Relaxed structures from a DFT study of Zr on Al's site at the coherent twin boundary on (111) in Al3Sc (Pm-3m)

They can include metastable forms and reference structures, such as a clean host or a free molecule. Learned potentials proposed many of the starting structures, and made any amorphous part.

A guest at one site (Al125Sc42Zr, net moment 1.4 μB), relaxed in r2SCAN:
168
Lattice="8.6692 -5.0052 0 0 10.0104 0 0 0 32.9508" pbc="T T T"
Sc 5.773 -3.33 1.209
Al 8.663 -3.336 1.216
Al 4.33 -0.829 1.216
Al 7.221 -0.831 1.216
Sc 2.881 1.671 1.209
Al 5.776 1.667 1.209
Al 1.441 4.173 1.211
Al 4.329 4.174 1.206
Al 7.224 4.175 1.209
Sc 0.001 6.673 1.2
Al 2.886 6.676 1.211
Al 1.441 9.177 1.216
Al 7.241 2.493 3.535
Al 4.334 -2.502 3.579
Al 7.219 -2.496 3.57
Al 2.881 0.001 3.57
Sc 5.773 0.008 3.586
Al 1.444 2.503 3.579
Al 4.317 2.502 3.552
Al -0.001 5.006 3.571
Sc 2.882 5.01 3.562
Al 5.771 5.021 3.552
Sc 8.659 5.006 3.586
Al 1.443 7.508 3.571
Sc 5.835 3.305 5.826
Al 5.778 -1.664 5.92
Al 1.44 0.834 5.92
Al 7.251 0.821 5.93
Al 4.336 0.852 5.939
Al 2.899 3.339 5.943
Al 1.469 5.826 5.937
Al 4.337 5.83 5.943
Al 7.21 5.829 5.939
Al 0.025 8.325 5.93
Sc 2.892 -1.653 5.952
Sc 8.657 -1.678 5.952
Sc 5.815 -3.25 8.292
Al 4.42 -0.785 8.292
Al 7.164 -0.769 8.292
Al 0 1.57 8.292
Sc 2.833 1.595 8.292
Al 5.812 1.593 8.292
Zr 4.458 4.1 8.292
Al 1.586 4.194 8.292
Al 7.306 4.18 8.292
Al 2.94 6.54 8.292
Sc 0.047 6.646 8.292
Al 1.359 9.196 8.292
Sc 2.892 -1.653 10.631
Sc 8.657 -1.678 10.631
Al 4.336 0.852 10.644
Al 2.899 3.339 10.64
Al 1.469 5.826 10.646
Al 4.337 5.83 10.64
Al 7.21 5.829 10.644
Al 5.778 -1.664 10.663
Al 1.44 0.834 10.663
Al 7.251 0.821 10.653
Al 0.025 8.325 10.653
Sc 5.835 3.305 10.757
Al 4.334 -2.502 13.004
Al 7.219 -2.496 13.013
Al 2.881 0.001 13.013
Sc 5.773 0.008 12.997
Al 1.444 2.503 13.004
Al 4.317 2.502 13.031
Al 7.241 2.493 13.048
Al -0.001 5.006 13.012
Sc 2.882 5.01 13.021
Al 5.771 5.021 13.031
Sc 8.659 5.006 12.997
Al 1.443 7.508 13.012
Sc 5.773 -3.33 15.375
Al 8.663 -3.336 15.367
Al 4.33 -0.829 15.367
Al 7.221 -0.831 15.367
Sc 2.881 1.671 15.375
Al 5.776 1.667 15.374
Al 1.441 4.173 15.373
Al 4.329 4.174 15.377
Al 7.224 4.175 15.374
Sc 0.001 6.673 15.383
Al 2.886 6.676 15.373
Al 1.441 9.177 15.367
Al 7.22 -4.169 17.727
Sc 2.885 -1.665 17.726
Al 5.775 -1.665 17.725
Sc 8.664 -1.666 17.726
Al 1.439 0.836 17.725
Al 4.331 0.837 17.727
Al 7.219 0.837 17.728
Al 2.885 3.341 17.727
Sc 5.776 3.339 17.727
Al 8.664 3.34 17.728
Al 1.442 5.841 17.729
Al 4.328 5.841 17.727
Sc 8.664 -5.002 20.089
Al 4.328 -2.499 20.082
Al 7.22 -2.5 20.081
Al 2.885 0.002 20.081
Sc 5.774 0.002 20.089
Al 8.664 0.002 20.083
Al 1.439 2.507 20.082
Al 4.331 2.507 20.083
Al 7.218 2.507 20.084
Sc 2.885 5.008 20.09
Al 5.774 5.006 20.083
Al 1.441 7.511 20.083
Sc 5.774 -3.334 22.446
Al 8.664 -3.332 22.428
Al 1.441 -0.832 22.429
Al 4.328 -0.832 22.428
Al 7.22 -0.832 22.429
Sc 2.885 1.672 22.446
Al 5.775 1.673 22.428
Sc 8.663 1.672 22.446
Al 1.438 4.173 22.428
Al 4.33 4.173 22.428
Al 7.218 4.173 22.428
Al 2.884 6.678 22.428
Al 7.292 -4.21 24.767
Sc 2.884 -1.666 24.767
Sc 8.664 -1.665 24.767
Al 5.774 -1.582 24.767
Al 1.367 0.795 24.767
Al 4.403 0.795 24.767
Al 7.146 0.795 24.767
Sc 5.773 3.34 24.767
Al 2.884 3.424 24.767
Al 8.664 3.424 24.767
Al 1.513 5.8 24.767
Al 4.256 5.801 24.767
Sc 5.774 -3.334 27.088
Al 8.664 -3.332 27.106
Al 1.441 -0.832 27.105
Al 4.328 -0.832 27.106
Al 7.22 -0.832 27.105
Sc 2.885 1.672 27.088
Al 5.775 1.673 27.106
Sc 8.663 1.672 27.088
Al 1.438 4.173 27.106
Al 4.33 4.173 27.106
Al 7.218 4.173 27.106
Al 2.884 6.678 27.106
Sc 8.664 -5.002 29.445
Sc 5.774 0.002 29.445
Sc 2.885 5.008 29.444
Al 4.328 -2.499 29.452
Al 7.22 -2.5 29.452
Al 2.885 0.002 29.452
Al 8.664 0.002 29.451
Al 1.439 2.507 29.452
Al 4.331 2.507 29.451
Al 7.218 2.507 29.45
Al 5.774 5.006 29.451
Al 1.441 7.511 29.451
Al 7.22 -4.169 31.807
Sc 2.885 -1.665 31.808
Al 5.775 -1.665 31.809
Sc 8.664 -1.666 31.808
Al 1.439 0.836 31.809
Al 4.331 0.837 31.807
Al 7.219 0.837 31.805
Al 2.885 3.341 31.807
Sc 5.776 3.339 31.807
Al 8.664 3.34 31.805
Al 1.442 5.841 31.804
Al 4.328 5.841 31.807

A guest at one site (Al125Sc42Zr), relaxed in r2SCAN:
168
Lattice="8.6692 -5.0052 0 0 10.0104 0 0 0 32.9508" pbc="T T T"
Sc 5.783 -3.335 1.213
Al 1.454 -0.831 1.203
Al 4.333 -0.833 1.22
Al 7.225 -0.83 1.209
Al 0.007 1.675 1.203
Sc 2.896 1.672 1.2
Al 5.779 1.666 1.214
Al 1.445 4.169 1.22
Al 4.332 4.172 1.214
Al 7.214 4.165 1.195
Sc 0.003 6.676 1.213
Al 2.894 6.673 1.209
Sc 8.615 4.974 3.508
Al 4.337 -2.502 3.566
Al 7.233 -2.508 3.578
Al 2.877 0.002 3.59
Sc 5.792 -0.012 3.585
Al 1.44 2.49 3.59
Al 4.311 2.489 3.591
Al 7.207 2.489 3.577
Al 0.002 5.007 3.566
Sc 2.886 5.023 3.585
Al 5.759 4.997 3.577
Al 1.444 7.518 3.578
Al 5.774 -1.67 5.944
Al 4.313 0.829 5.945
Al 7.207 0.851 5.943
Al 2.875 3.32 5.945
Al 8.667 3.312 5.923
Al 1.44 5.835 5.944
Al 4.34 5.816 5.943
Al 7.202 5.85 5.923
Sc 8.621 -1.597 5.958
Zr 1.408 0.813 5.98
Sc 5.773 3.333 5.961
Sc 2.927 8.265 5.958
Al 1.415 -0.804 8.324
Al 4.389 -0.787 8.31
Al 7.143 -0.801 8.318
Al 0.011 1.627 8.324
Al 5.787 1.591 8.298
Sc 8.667 1.644 8.302
Al 1.512 4.194 8.31
Al 4.271 4.216 8.298
Al 7.328 4.231 8.26
Al 2.877 6.586 8.318
Sc 5.757 6.684 8.302
Sc 2.932 1.693 8.369
Al 7.24 -4.173 10.632
Sc 5.784 3.339 10.634
Al 0.006 8.357 10.632
Sc 2.896 -1.668 10.662
Al 5.78 -1.673 10.656
Al 1.446 0.835 10.685
Al 4.343 0.833 10.669
Al 7.23 0.839 10.651
Sc 0.003 3.342 10.662
Al 2.893 3.345 10.669
Al 1.441 5.842 10.656
Al 4.341 5.842 10.651
Al 4.336 -2.503 13.014
Al 7.224 -2.504 13.009
Al 2.889 0.002 13.019
Sc 5.782 -0.001 13.001
Al 1.447 2.501 13.019
Al 4.338 2.505 13.014
Al 7.222 2.505 13.009
Al 0 5.007 13.014
Sc 2.89 5.008 13.001
Al 5.78 5.002 13.009
Sc 8.663 5.002 13.004
Al 1.443 7.509 13.009
Sc 5.782 -3.337 15.367
Al 1.446 -0.833 15.367
Al 4.336 -0.833 15.367
Al 7.223 -0.833 15.367
Al 0.001 1.669 15.367
Sc 2.891 1.669 15.373
Al 5.78 1.67 15.363
Al 1.447 4.172 15.367
Al 4.336 4.171 15.363
Al 7.225 4.172 15.367
Sc 0.001 6.676 15.367
Al 2.89 6.672 15.367
Al 7.226 -4.172 17.721
Sc 2.891 -1.668 17.72
Al 5.78 -1.667 17.72
Al 1.444 0.834 17.722
Al 4.335 0.834 17.722
Al 7.224 0.834 17.719
Sc 0 3.338 17.72
Al 2.89 3.338 17.722
Sc 5.78 3.337 17.719
Al 1.446 5.84 17.72
Al 4.335 5.84 17.719
Al 0 8.344 17.721
Al 4.334 -2.501 20.076
Al 7.226 -2.502 20.076
Sc 0 0 20.083
Al 2.89 -0.002 20.077
Sc 5.78 0 20.082
Al 1.444 2.504 20.077
Al 4.338 2.504 20.078
Al 7.223 2.504 20.077
Al 0.001 5.004 20.076
Sc 2.89 5.006 20.082
Al 5.781 5.003 20.077
Al 1.447 7.509 20.076
Sc 5.78 -3.336 22.44
Al 1.446 -0.835 22.422
Al 4.334 -0.834 22.423
Al 7.226 -0.835 22.423
Al 0 1.67 22.422
Sc 2.891 1.669 22.442
Al 5.781 1.67 22.423
Al 1.444 4.17 22.423
Al 4.337 4.171 22.423
Al 7.224 4.171 22.423
Sc 0.001 6.673 22.44
Al 2.89 6.676 22.423
Al 7.298 -4.213 24.761
Sc 2.891 -1.668 24.762
Al 5.781 -1.583 24.762
Al 1.372 0.792 24.762
Al 4.409 0.792 24.762
Al 7.152 0.792 24.762
Sc 0.001 3.337 24.762
Sc 5.78 3.337 24.762
Al 2.89 3.423 24.762
Al 1.519 5.798 24.762
Al 4.262 5.798 24.762
Al 0.001 8.427 24.761
Sc 5.781 -3.337 27.083
Al 1.447 -0.834 27.102
Al 4.335 -0.834 27.102
Al 7.227 -0.835 27.102
Al 0.001 1.67 27.102
Sc 2.891 1.669 27.083
Al 5.781 1.671 27.101
Al 1.445 4.171 27.102
Al 4.338 4.171 27.101
Al 7.225 4.171 27.101
Sc 0.001 6.675 27.083
Al 2.89 6.676 27.102
Al 4.335 -2.502 29.45
Al 7.226 -2.501 29.449
Sc 0.001 0.001 29.439
Al 2.892 0 29.449
Sc 5.781 0 29.439
Al 1.446 2.504 29.449
Al 4.337 2.504 29.449
Al 7.225 2.504 29.448
Al 0 5.005 29.45
Sc 2.891 5.006 29.439
Al 5.781 5.005 29.448
Al 1.447 7.509 29.449
Al 7.224 -4.17 31.803
Sc 2.894 -1.667 31.807
Al 5.782 -1.667 31.806
Al 1.449 0.837 31.8
Al 4.338 0.834 31.804
Al 7.223 0.835 31.806
Sc 0.003 3.34 31.807
Al 2.891 3.34 31.804
Sc 5.778 3.336 31.805
Al 1.447 5.841 31.806
Al 4.334 5.838 31.806
Al 0.001 8.341 31.803

A guest at one site (Al125Sc42Zr), relaxed in r2SCAN:
168
Lattice="8.6692 -5.0052 0 0 10.0104 0 0 0 32.9508" pbc="T T T"
Sc 5.785 -3.311 1.216
Al 8.656 -3.342 1.225
Al 4.344 -0.814 1.228
Al 7.233 -0.826 1.212
Sc 2.844 1.642 1.152
Al 5.78 1.673 1.231
Al 1.467 4.169 1.228
Al 4.339 4.169 1.231
Al 7.205 4.16 1.24
Sc 0.025 6.665 1.216
Al 2.901 6.677 1.212
Al 1.434 9.167 1.225
Al 7.234 -2.525 3.594
Sc 5.823 -0.077 3.605
Sc 0.002 0.001 3.6
Al 2.897 -0.006 3.592
Al 8.668 0.002 3.595
Al 1.443 2.511 3.592
Zr 4.331 2.501 3.599
Al 7.217 2.499 3.597
Al 5.773 5.001 3.597
Sc 2.845 5.081 3.605
Al 1.43 7.528 3.594
Al 4.336 7.506 3.595
Al 1.463 0.845 5.944
Al 7.233 -4.163 5.954
Al 5.77 -1.676 5.973
Sc 8.643 -1.66 5.98
Al 4.334 0.832 5.957
Al 7.206 0.837 5.956
Al 2.887 3.337 5.957
Al 1.434 5.835 5.973
Al 4.328 5.822 5.956
Al 0.012 8.345 5.954
Sc 2.884 8.315 5.98
Sc 5.821 3.361 6.056
Al 8.662 -3.423 8.306
Al 4.401 -0.799 8.305
Al 7.143 -0.801 8.314
Al 5.765 1.572 8.318
Sc 2.873 1.659 8.325
Sc 8.654 1.666 8.302
Al 1.508 4.211 8.305
Al 4.244 4.207 8.318
Al 7.302 4.216 8.322
Al 2.878 6.587 8.314
Sc 5.769 6.662 8.302
Al 1.366 9.213 8.306
Sc 8.665 -1.674 10.636
Al 7.22 0.828 10.649
Sc 5.771 3.332 10.635
Al 8.662 3.332 10.65
Al 4.327 5.839 10.649
Al 7.217 5.836 10.65
Sc 2.883 8.341 10.636
Al 5.774 -1.678 10.65
Al 1.435 0.829 10.658
Al 4.328 0.828 10.653
Al 2.881 3.334 10.653
Al 1.434 5.84 10.65
Al 7.216 -2.508 13
Al 2.883 -0.003 13.002
Sc 5.774 -0.003 12.992
Al 8.663 -0.001 13
Al 1.439 2.498 13.002
Al 4.329 2.499 13.002
Al 7.219 2.5 13.001
Sc 2.884 5.002 12.992
Al 5.774 5.002 13.001
Sc 8.662 5.001 12.997
Al 1.436 7.503 13
Al 4.331 7.503 13
Al 8.665 -3.34 15.359
Al 4.332 -0.836 15.358
Al 7.219 -0.836 15.357
Sc 2.885 1.666 15.361
Al 5.775 1.667 15.356
Sc 8.666 1.666 15.36
Al 1.442 4.17 15.358
Al 4.331 4.168 15.356
Al 7.221 4.169 15.358
Al 2.886 6.67 15.357
Sc 5.776 6.671 15.36
Al 1.44 9.175 15.359
Al 5.777 -1.668 17.714
Sc 8.667 -1.669 17.711
Al 1.441 0.832 17.714
Al 4.333 0.832 17.714
Al 7.222 0.833 17.714
Al 2.887 3.337 17.714
Sc 5.777 3.335 17.711
Al 8.667 3.337 17.714
Al 1.444 5.838 17.714
Al 4.332 5.838 17.714
Al 7.223 5.837 17.714
Sc 2.888 8.34 17.711
Al 4.334 -2.501 20.07
Al 7.226 -2.502 20.07
Sc 0 0 20.078
Al 2.89 -0.002 20.07
Sc 5.78 0 20.078
Al 1.443 2.504 20.07
Al 4.336 2.503 20.07
Al 7.223 2.503 20.07
Al 0.001 5.004 20.07
Sc 2.89 5.005 20.078
Al 5.779 5.004 20.07
Al 1.446 7.509 20.07
Sc 5.782 -3.336 22.436
Al 1.448 -0.833 22.418
Al 4.335 -0.834 22.418
Al 7.227 -0.834 22.418
Al 0.003 1.671 22.418
Sc 2.892 1.67 22.434
Al 5.782 1.672 22.418
Al 1.445 4.171 22.418
Al 4.339 4.172 22.418
Al 7.226 4.172 22.418
Sc 0.002 6.675 22.436
Al 2.892 6.676 22.418
Al 7.303 -4.211 24.758
Sc 2.894 -1.667 24.758
Al 5.783 -1.581 24.758
Al 1.377 0.795 24.757
Al 4.411 0.795 24.757
Al 7.154 0.794 24.759
Sc 0.003 3.339 24.758
Sc 5.784 3.339 24.757
Al 2.894 3.423 24.757
Al 1.523 5.799 24.758
Al 4.265 5.799 24.759
Al 0.005 8.43 24.758
Sc 5.785 -3.333 27.077
Al 1.453 -0.831 27.098
Al 4.339 -0.831 27.099
Al 7.231 -0.832 27.1
Al 0.007 1.674 27.098
Sc 2.894 1.671 27.081
Al 5.785 1.674 27.099
Al 1.449 4.173 27.099
Al 4.342 4.173 27.099
Al 7.23 4.174 27.097
Sc 0.006 6.677 27.077
Al 2.895 6.678 27.1
Al 4.341 -2.495 29.448
Al 7.233 -2.499 29.449
Sc 0.005 0.003 29.435
Al 2.896 0 29.447
Sc 5.791 0.005 29.441
Al 1.448 2.508 29.447
Al 4.347 2.509 29.441
Al 7.232 2.507 29.444
Al 0.01 5.007 29.448
Sc 2.9 5.012 29.441
Al 5.788 5.009 29.444
Al 1.452 7.513 29.449
Al 7.233 -4.166 31.808
Sc 2.902 -1.66 31.816
Al 5.792 -1.661 31.804
Al 1.439 0.831 31.788
Al 4.353 0.842 31.797
Al 7.229 0.839 31.814
Sc 0.013 3.344 31.816
Al 2.906 3.349 31.797
Sc 5.796 3.347 31.793
Al 1.458 5.847 31.804
Al 4.342 5.841 31.814
Al 0.009 8.347 31.808

A guest at one site (Al125Sc42Zr), relaxed in r2SCAN:
168
Lattice="8.6692 -5.0052 0 0 10.0104 0 0 0 32.9508" pbc="T T T"
Sc 5.737 -3.261 1.23
Al 8.663 -3.333 1.235
Al 4.326 -0.811 1.233
Al 7.223 -0.832 1.233
Sc 2.892 1.669 1.232
Al 5.789 1.669 1.233
Al 1.46 4.152 1.233
Al 4.34 4.179 1.233
Zr 7.227 4.172 1.231
Sc 0.044 6.599 1.23
Al 2.891 6.672 1.233
Al 1.445 9.169 1.235
Al 7.217 -2.522 3.602
Al 2.903 0.007 3.605
Sc 5.775 -0.025 3.619
Al 8.659 -0.004 3.616
Al 1.458 2.51 3.605
Al 4.355 2.514 3.59
Al 7.222 2.504 3.6
Sc 2.865 5.014 3.619
Al 5.779 5.003 3.6
Al 1.424 7.511 3.602
Al 4.326 7.501 3.616
Sc 0.047 0.027 3.683
Al 5.767 -1.677 5.968
Sc 8.656 -1.678 5.975
Al 1.449 0.837 5.984
Al 4.327 0.83 5.965
Al 7.218 0.834 5.959
Al 2.882 3.332 5.965
Sc 5.766 3.329 5.997
Al 8.653 3.326 5.974
Al 1.431 5.833 5.968
Al 4.332 5.834 5.959
Al 7.207 5.831 5.974
Sc 2.875 8.335 5.975
Al 8.663 -3.424 8.311
Al 4.398 -0.798 8.307
Al 7.146 -0.799 8.307
Al 5.771 1.579 8.311
Sc 2.884 1.665 8.316
Sc 8.66 1.663 8.309
Al 1.508 4.208 8.307
Al 4.254 4.208 8.311
Al 7.287 4.207 8.315
Al 2.881 6.588 8.307
Sc 5.77 6.668 8.309
Al 1.366 9.214 8.311
Al 5.773 -1.671 10.648
Sc 8.664 -1.673 10.635
Sc 5.773 3.333 10.635
Al 1.44 5.836 10.648
Sc 2.883 8.34 10.635
Al 1.441 0.832 10.654
Al 4.329 0.831 10.652
Al 7.219 0.83 10.651
Al 2.884 3.333 10.652
Al 8.663 3.333 10.652
Al 4.329 5.837 10.651
Al 7.218 5.836 10.652
Al 7.219 -2.506 12.999
Al 2.886 0 12.999
Sc 5.776 -0.003 12.992
Al 8.666 0 12.998
Al 1.443 2.499 12.999
Al 4.329 2.499 12.998
Al 7.221 2.5 12.998
Sc 2.886 5.004 12.992
Al 5.775 5.004 12.998
Sc 8.665 5.003 12.993
Al 1.439 7.505 12.999
Al 4.332 7.505 12.998
Al 8.667 -3.339 15.354
Al 4.334 -0.834 15.355
Al 7.222 -0.835 15.354
Sc 2.888 1.667 15.357
Al 5.778 1.666 15.355
Sc 8.667 1.667 15.357
Al 1.444 4.17 15.355
Al 4.331 4.171 15.355
Al 7.224 4.171 15.354
Al 2.888 6.672 15.354
Sc 5.777 6.673 15.357
Al 1.442 9.176 15.354
Al 7.225 -4.171 17.711
Sc 2.89 -1.668 17.707
Al 5.779 -1.668 17.711
Al 1.444 0.834 17.71
Al 4.336 0.833 17.71
Al 7.222 0.833 17.71
Sc 0 3.337 17.707
Al 2.89 3.338 17.71
Sc 5.779 3.337 17.708
Al 1.445 5.838 17.711
Al 4.333 5.838 17.71
Al 0 8.342 17.711
Al 4.334 -2.501 20.066
Al 7.227 -2.501 20.065
Sc 0.001 0.001 20.073
Al 2.891 -0.001 20.065
Sc 5.78 0 20.074
Al 1.445 2.504 20.065
Al 4.337 2.504 20.066
Al 7.224 2.504 20.066
Al 0.001 5.004 20.066
Sc 2.89 5.006 20.074
Al 5.781 5.004 20.066
Al 1.447 7.509 20.065
Sc 5.782 -3.334 22.431
Al 1.45 -0.833 22.412
Al 4.336 -0.833 22.413
Al 7.229 -0.833 22.413
Al 0.004 1.672 22.412
Sc 2.893 1.67 22.429
Al 5.782 1.672 22.413
Al 1.447 4.172 22.413
Al 4.339 4.172 22.413
Al 7.226 4.172 22.413
Sc 0.003 6.675 22.431
Al 2.894 6.677 22.413
Al 7.304 -4.209 24.754
Sc 2.895 -1.666 24.75
Al 5.784 -1.581 24.756
Al 1.378 0.796 24.752
Al 4.413 0.796 24.753
Al 7.157 0.795 24.754
Sc 0.005 3.34 24.75
Sc 5.785 3.34 24.751
Al 2.895 3.424 24.753
Al 1.523 5.8 24.756
Al 4.267 5.801 24.754
Al 0.007 8.43 24.754
Sc 5.79 -3.329 27.077
Al 1.455 -0.831 27.093
Al 4.339 -0.831 27.096
Al 7.234 -0.829 27.096
Al 0.008 1.676 27.093
Sc 2.894 1.671 27.073
Al 5.786 1.671 27.092
Al 1.45 4.174 27.096
Al 4.341 4.176 27.092
Al 7.234 4.177 27.088
Sc 0.012 6.679 27.077
Al 2.899 6.679 27.096
Al 4.345 -2.495 29.442
Sc 0.016 0.009 29.424
Al 2.898 0.002 29.447
Sc 5.791 0.008 29.443
Al 1.451 2.508 29.447
Al 4.33 2.5 29.428
Al 7.242 2.51 29.435
Al 0.012 5.01 29.442
Sc 2.902 5.011 29.443
Al 5.795 5.017 29.435
Al 7.233 -2.501 29.452
Al 1.451 7.514 29.452
Sc 5.735 3.311 31.742
Al 7.225 -4.17 31.816
Sc 2.915 -1.677 31.809
Al 5.791 -1.661 31.8
Al 1.425 0.823 31.829
Al 4.325 0.827 31.813
Al 7.231 0.853 31.815
Al 2.878 3.332 31.813
Sc 0.005 3.363 31.809
Al 1.457 5.845 31.8
Al 4.354 5.835 31.815
Al 0.001 8.342 31.816
